Relaxed crystal structures

MgNiGe (P4/nmm), relaxed in r2SCAN:
{"group": "P4/nmm", "origin": 2, "cell": {"a": 3.917, "c": 6.083}, "sites": [["Mg", "2c", 0.25, 0.25, 0.3181], ["Ni", "2a", 0.75, 0.25, 0], ["Ge", "2c", 0.25, 0.25, 0.7725]]}

Cu2Ge (P4/nmm), relaxed in r2SCAN:
{"group": "P4/nmm", "origin": 2, "cell": {"a": 3.7, "c": 5.94}, "sites": [["Cu", "2c", 0.25, 0.25, 0.2968], ["Cu", "2a", 0.75, 0.25, 0], ["Ge", "2c", 0.25, 0.25, 0.7033]]}

Cu2Ge (P4/nmm), relaxed in PBEsol:
{"group": "P4/nmm", "origin": 2, "cell": {"a": 3.673, "c": 5.934}, "sites": [["Cu", "2c", 0.25, 0.25, 0.2945], ["Cu", "2a", 0.75, 0.25, 0], ["Ge", "2c", 0.25, 0.25, 0.6992]]}

ScCuGe (P4/nmm), relaxed in r2SCAN:
{"group": "P4/nmm", "origin": 2, "cell": {"a": 3.918, "c": 6.454}, "sites": [["Sc", "2c", 0.25, 0.25, 0.3187], ["Cu", "2a", 0.75, 0.25, 0], ["Ge", "2c", 0.25, 0.25, 0.7545]]}
